Relaxed crystal structures

Al2BiSb (Pna21), relaxed in r2SCAN+rVV10:
{"group": "Pna2_1", "cell": {"a": 7.624, "b": 8.801, "c": 7.26}, "sites": [["Bi", "4a", 0.0843, 0.1245, 0], ["Sb", "4a", 0.0816, 0.6253, -0.0003], ["Al", "4a", 0.0881, 0.1293, 0.3783], ["Al", "4a", 0.0794, 0.6209, 0.3686]]}

Al2BiSb (R-3m), relaxed in r2SCAN+rVV10:
{"group": "R-3m", "cell": {"a": 4.062, "c": 20.571}, "sites": [["Bi", "3a", 0, 0, 0], ["Sb", "3b", 0, 0, 0.5], ["Al", "6c", 0, 0, 0.2442]]}

Al2BiSb (R-3m), relaxed in r2SCAN+rVV10:
{"group": "R-3m", "cell": {"a": 4.448, "c": 43.436}, "sites": [["Al", "6c", 0, 0, 0.0296], ["Sb", "6c", 0, 0, 0.283], ["Al", "6c", 0, 0, 0.2222], ["Bi", "6c", 0, 0, 0.4655]]}

Al2BiSb (P2), relaxed in r2SCAN+rVV10:
{"group": "P2", "cell": {"a": 6.272, "b": 56.197, "c": 6.27, "beta": 90.09}, "sites": [["Sb", "2e", 0.2654, 0, 0.2697], ["Sb", "2e", 0.2485, 0.0539, 0.7525], ["Sb", "2e", 0.2511, 0.1078, 0.2508], ["Sb", "2e", 0.2497, 0.1616, 0.7502], ["Sb", "2e", 0.2501, 0.2154, 0.2501], ["Sb", "2e", 0.25, 0.2691, 0.75], ["Sb", "2e", 0.25, 0.3229, 0.25], ["Sb", "2e", 0.25, 0.3767, 0.75], ["Sb", "2e", 0.2499, 0.4306, 0.25], ["Sb", "2e", 0.2501, 0.4844, 0.75], ["Al", "1b", 0, 0.027, 0.5], ["Al", "1c", 0.5, 0.0267, 0], ["Al", "1a", 0, 0.0811, 0], ["Al", "1d", 0.5, 0.0805, 0.5], ["Al", "1b", 0, 0.1346, 0.5], ["Al", "1c", 0.5, 0.1346, 0], ["Al", "1a", 0, 0.1884, 0], ["Al", "1d", 0.5, 0.1884, 0.5], ["Al", "1b", 0, 0.2422, 0.5], ["Al", "1c", 0.5, 0.2422, 0], ["Al", "1a", 0, 0.296, 0], ["Al", "1d", 0.5, 0.296, 0.5], ["Al", "1b", 0, 0.3498, 0.5], ["Al", "1c", 0.5, 0.3498, 0], ["Al", "1a", 0, 0.4036, 0], ["Al", "1d", 0.5, 0.4036, 0.5], ["Al", "1b", 0, 0.4574, 0.5], ["Al", "1c", 0.5, 0.4574, 0], ["Al", "1a", 0, 0.5116, 0], ["Al", "1d", 0.5, 0.5117, 0.5], ["Bi", "2e", 0.2482, 0.5447, 0.2515], ["Bi", "2e", 0.2525, 0.5579, 0.7522], ["Bi", "2e", 0.2445, 0.6188, 0.2544], ["Bi", "2e", 0.2553, 0.6112, 0.7543], ["Bi", "2e", 0.2417, 0.6722, 0.2572], ["Bi", "2e", 0.2595, 0.6798, 0.7583], ["Bi", "2e", 0.227, 0.7405, 0.272], ["Bi", "2e", 0.2705, 0.7335, 0.7692], ["Bi", "2e", 0.2056, 0.7955, 0.29], ["Bi", "2e", 0.2996, 0.8006, 0.7948], ["Al", "1a", 0, 0.8506, 0], ["Al", "2e", 0.1979, 0.8507, 0.396], ["Al", "2e", 0.3974, 0.8502, 0.7976], ["Al", "1d", 0.5, 0.8862, 0.5], ["Al", "2e", 0.7012, 0.8865, 0.9022], ["Al", "2e", 0.9009, 0.8864, 0.3017], ["Al", "1a", 0, 0.9225, 0], ["Al", "2e", 0.2007, 0.9238, 0.3989], ["Al", "2e", 0.4021, 0.9227, 0.79], ["Al", "1d", 0.5, 0.9653, 0.5], ["Al", "2e", 0.704, 0.9571, 0.9168], ["Al", "2e", 0.8975, 0.9591, 0.3024]]}

Al2BiSb (P-4m2), relaxed in r2SCAN+rVV10:
{"group": "P-4m2", "cell": {"a": 4.415, "c": 12.505}, "sites": [["Al", "1a", 0, 0, 0], ["Sb", "2g", 0, 0.5, 0.1216], ["Al", "2f", 0.5, 0.5, 0.2431], ["Bi", "2g", 0, 0.5, 0.6284], ["Al", "1d", 0, 0, 0.5]]}

Al2BiSb (P-4m2), relaxed in r2SCAN+rVV10:
{"group": "P-4m2", "cell": {"a": 4.417, "c": 62.488}, "sites": [["Al", "1a", 0, 0, 0], ["Sb", "2g", 0, 0.5, 0.0243], ["Al", "2f", 0.5, 0.5, 0.0486], ["Sb", "2g", 0, 0.5, 0.9272], ["Al", "2e", 0, 0, 0.0971], ["Sb", "2g", 0, 0.5, 0.1214], ["Al", "2f", 0.5, 0.5, 0.1457], ["Sb", "2g", 0, 0.5, 0.8301], ["Al", "2e", 0, 0, 0.1942], ["Sb", "2g", 0, 0.5, 0.2185], ["Al", "2f", 0.5, 0.5, 0.2428], ["Bi", "2g", 0, 0.5, 0.7315], ["Al", "2e", 0, 0, 0.2942], ["Bi", "2g", 0, 0.5, 0.3199], ["Al", "2f", 0.5, 0.5, 0.3456], ["Bi", "2g", 0, 0.5, 0.6286], ["Al", "2e", 0, 0, 0.3971], ["Bi", "2g", 0, 0.5, 0.4228], ["Al", "2f", 0.5, 0.5, 0.4485], ["Bi", "2g", 0, 0.5, 0.5257], ["Al", "1d", 0, 0, 0.5]]}
